Relaxed surfaces of IrTa8 (R-3)

Miller indices refer to the conventional cell with roughly a = 8.0 Å, c = 8.5 Å. A slab's termination, or an adsorbate's site, needn't be the most stable one. Unless it was free, the lattice is the bulk crystal's, which may come from another functional.

A (10-10) slab (5 Ir and 40 Ta atoms), relaxed in r2SCAN+rVV10:
45
Lattice="7.9939 0 0 0 8.4337 0 0 0 24.1852" pbc="T T F"
Ta 4.026 0.025 7.536
Ta 1.341 0.939 7.533
Ta 6.642 1.862 7.518
Ta 1.363 3.748 7.492
Ta 6.682 4.689 7.54
Ta 3.951 5.559 7.533
Ta 1.31 6.561 7.515
Ta 6.641 7.461 7.486
Ir 3.996 2.808 7.739
Ta 5.352 0.904 9.81
Ta 2.652 1.876 9.774
Ta 7.991 2.825 9.775
Ta 5.322 3.735 9.783
Ta 2.614 4.721 9.799
Ir 7.988 5.621 9.777
Ta 5.339 6.54 9.754
Ta 2.694 7.51 9.788
Ta 0.009 8.404 9.78
Ir 3.997 0 12.093
Ta 1.345 0.931 12.088
Ta 6.683 1.881 12.09
Ta 3.996 2.789 12.095
Ta 1.335 3.742 12.109
Ta 6.659 4.692 12.076
Ta 3.998 5.645 12.09
Ta 1.31 6.553 12.095
Ta 6.648 7.502 12.097
Ta 7.985 0.03 14.405
Ta 5.3 0.923 14.397
Ta 2.655 1.894 14.431
Ir 0.006 2.813 14.409
Ta 5.38 3.713 14.386
Ta 2.672 4.699 14.402
Ta 0.003 5.608 14.41
Ta 5.342 6.558 14.411
Ta 2.642 7.53 14.375
Ir 3.998 5.626 16.447
Ta 1.312 3.744 16.645
Ta 3.968 8.409 16.649
Ta 1.353 0.973 16.699
Ta 6.684 1.872 16.67
Ta 4.043 2.875 16.652
Ta 6.631 4.686 16.694
Ta 1.352 6.572 16.667
Ta 6.653 7.495 16.652

A (11-23) slab (5 Ir and 40 Ta atoms), relaxed in r2SCAN+rVV10:
45
Lattice="5.4041 0 0 0.5084 12.5201 0 0 0 24.1337" pbc="T T F"
Ta 3.918 0.703 7.473
Ta 0.913 2.123 7.512
Ta 3.405 3.486 7.506
Ta 0.461 4.945 7.483
Ta 3.014 6.248 7.509
Ta 2.366 9.034 7.536
Ta 4.922 10.389 7.526
Ta 1.964 11.849 7.498
Ir 5.386 7.645 7.709
Ta 5.378 0.035 9.733
Ta 2.465 1.408 9.734
Ir 4.89 2.793 9.749
Ta 1.909 4.177 9.749
Ta 4.392 5.517 9.785
Ta 1.458 6.953 9.762
Ta 3.907 8.349 9.762
Ta 0.975 9.775 9.807
Ta 3.437 11.137 9.77
Ta 0.939 2.109 12.037
Ta 3.892 0.687 12.055
Ta 3.399 3.474 12.055
Ta 0.48 4.902 12.078
Ta 2.94 6.268 12.096
Ta 5.39 7.689 12.079
Ta 2.471 9.048 12.083
Ir 4.896 10.448 12.067
Ta 1.916 11.848 12.05
Ta 4.89 2.859 14.349
Ta 3.412 11.121 14.326
Ta 5.376 0.028 14.372
Ta 2.421 1.424 14.371
Ta 1.97 4.199 14.385
Ir 4.393 5.583 14.384
Ta 1.414 6.968 14.399
Ta 3.905 8.342 14.401
Ta 0.95 9.76 14.363
Ir 3.897 0.732 16.425
Ta 0.865 2.129 16.625
Ta 0.473 4.89 16.628
Ta 2.966 6.253 16.622
Ta 2.423 9.047 16.636
Ta 4.87 10.507 16.608
Ta 2.021 11.862 16.597
Ta 3.418 3.431 16.651
Ta 5.365 7.674 16.66

A (10-11) slab (3 Ir and 24 Ta atoms), relaxed in r2SCAN+rVV10 with the first 11 atoms held:
27
Lattice="5.4041 0 0 -0.5084 5.3801 0 0 0 30.35" pbc="T T F"
Ta 0.46 2.518 12.198
Ir 4.387 4.821 12.801
Ta 3.418 1.744 13.404
Ta 1.956 4.091 13.986
Ta 0.945 1.038 14.574
Ta 4.885 3.385 15.154
Ta 3.889 0.319 15.799
Ta 2.426 2.666 16.38
Ta 0.906 4.993 16.967
Ta -0.048 1.96 17.549
Ir 3.879 4.263 18.152
Ir 4.802 5.359 7.798
Ta 4.049 2.275 8.093
Ta 2.463 4.649 8.582
Ta 1.49 1.626 9.163
Ta -0.01 3.941 9.818
Ta 4.388 0.898 10.451
Ta 2.931 3.223 11.003
Ta 1.924 0.159 11.6
Ta 2.887 1.176 18.759
Ta 1.444 3.559 19.356
Ta 0.415 0.49 19.949
Ta 4.353 2.837 20.48
Ta 2.844 5.172 21.212
Ta 1.878 2.142 21.753
Ta 0.278 4.47 22.269
Ta 4.807 1.511 22.726

A (11-20) slab (3 Ir and 24 Ta atoms), relaxed in r2SCAN+rVV10 with the first 9 atoms held:
27
Lattice="5.4041 0 0 -1.0168 7.2027 0 0 0 25.5837" pbc="T T F"
Ta 3.442 1.215 11.447
Ir -0.508 3.601 11.447
Ta 0.945 5.987 11.447
Ta 0.969 1.612 12.754
Ta 2.464 3.993 12.782
Ta 3.889 6.416 12.801
Ta 3.927 1.99 14.137
Ta -0.01 4.388 14.09
Ta 1.415 6.811 14.109
Ta 1.522 2.467 7.568
Ta 3.028 4.96 7.587
Ir 0.08 0.108 7.762
Ta 3.003 0.377 8.73
Ta 4.379 2.799 8.743
Ta 0.45 5.204 8.7
Ta 0.518 0.81 10.107
Ta 1.933 3.21 10.089
Ta 3.42 5.577 10.163
Ta 1.449 2.387 15.424
Ta 2.92 4.825 15.446
Ir 4.385 7.191 15.411
Ta 2.961 0.434 16.836
Ta 4.433 2.851 16.843
Ta 0.474 5.231 16.836
Ta 0.366 0.544 17.883
Ta 1.84 3.002 17.981
Ta 3.205 5.399 18.054

A (0001) slab (4 Ir and 32 Ta atoms), relaxed in r2SCAN+rVV10:
36
Lattice="7.9939 0 0 3.997 6.923 0 0 0 25.195" pbc="T T F"
Ta 9.247 2.185 7.709
Ta 5.263 4.746 7.709
Ta 9.472 6.915 7.709
Ta 3.997 2.308 8.362
Ta 7.994 4.615 8.42
Ir 0 0 8.594
Ta 2.698 0.013 9.196
Ta 6.633 2.33 9.196
Ta 2.66 4.58 9.196
Ta 9.318 2.32 10.315
Ta 5.344 4.616 10.315
Ta 9.32 6.91 10.315
Ta 0 0 11.204
Ta 3.997 2.308 11.197
Ir 7.994 4.615 11.166
Ta 2.664 0 12.093
Ta 6.662 2.307 12.093
Ta 2.665 4.616 12.093
Ta 5.33 0 13.102
Ta 1.332 2.307 13.102
Ta 5.329 4.616 13.102
Ta 0 0 13.991
Ir 3.997 2.308 14.029
Ta 7.994 4.615 13.998
Ta 2.671 0.013 14.88
Ta 6.647 2.307 14.88
Ta 2.673 4.603 14.88
Ta 9.331 2.343 15.999
Ta 5.357 4.593 15.999
Ta 9.293 6.91 15.999
Ir 0 0 16.601
Ta 3.997 2.308 16.775
Ta 7.994 4.615 16.833
Ta 2.519 0.008 17.486
Ta 6.728 2.177 17.486
Ta 2.744 4.738 17.486

A (01-12) slab (3 Ir and 24 Ta atoms), relaxed in r2SCAN+rVV10:
27
Lattice="5.4041 0 0 0 7.9939 0 0 0 25.3263" pbc="T T F"
Ta 4.052 1.289 7.653
Ta 1.475 0.022 7.955
Ta 4.384 6.655 8.284
Ta 1.847 5.355 8.673
Ir 4.892 4.094 9.199
Ta 2.49 2.668 9.368
Ta 5.392 1.379 9.866
Ta 2.948 0.02 10.267
Ta 0.47 6.706 10.681
Ta 3.4 5.323 11.024
Ta 0.964 4.011 11.43
Ta 3.889 2.647 11.899
Ta 1.408 1.339 12.263
Ir 4.387 0 12.663
Ta 1.962 6.655 13.063
Ta 4.886 5.347 13.428
Ta 2.406 3.982 13.896
Ta 5.375 2.671 14.303
Ta 2.901 1.288 14.645
Ta 0.422 7.974 15.059
Ta 3.383 6.615 15.46
Ta 0.881 5.326 15.958
Ir 3.882 3.9 16.127
Ta 1.523 2.639 16.653
Ta 4.39 1.339 17.042
Ta 1.895 7.971 17.371
Ta 4.722 6.705 17.674

A (21-31) slab (5 Ir and 40 Ta atoms), relaxed in r2SCAN+rVV10:
45
Lattice="5.4041 0 0 -1.5252 11.5197 0 0 0 27.1182" pbc="T T F"
Ta 2.057 6.628 7.695
Ta 2.002 11.237 8.004
Ta 3.534 4.23 8.156
Ta 3.54 8.909 8.38
Ir 4.882 1.961 8.814
Ta -0.552 6.54 8.813
Ta -0.6 11.228 9.085
Ta 0.943 4.234 9.304
Ta 0.964 8.83 9.506
Ta 2.481 1.905 9.855
Ta 2.446 6.494 10.261
Ta 2.396 11.031 10.557
Ta 3.898 4.172 10.837
Ir 3.887 8.742 11.036
Ta -0.002 1.809 11.324
Ta -0.026 6.452 11.584
Ta -0.075 10.974 11.878
Ta 1.407 4.062 12.161
Ta 1.441 8.661 12.435
Ta 2.926 1.738 12.738
Ta 2.92 6.302 12.999
Ta 2.877 10.914 13.285
Ir 4.387 3.982 13.559
Ta -1.031 8.569 13.833
Ta 0.45 1.662 14.119
Ta 0.444 6.225 14.38
Ta 0.404 10.822 14.683
Ta 1.964 3.901 14.958
Ta 1.92 8.509 15.241
Ta 3.397 1.511 15.534
Ta 3.373 6.154 15.794
Ir 3.362 10.741 16.082
Ta 4.876 3.792 16.282
Ta -0.551 8.452 16.561
Ta 0.925 1.469 16.857
Ta 0.889 6.058 17.263
Ta 0.881 10.653 17.612
Ta 2.427 3.73 17.814
Ta 2.445 8.255 18.033
Ta 3.922 1.423 18.306
Ir 3.893 6.002 18.304
Ta 3.709 10.574 18.738
Ta -0.164 3.733 18.962
Ta -0.157 8.246 19.114
Ta 1.313 1.335 19.424
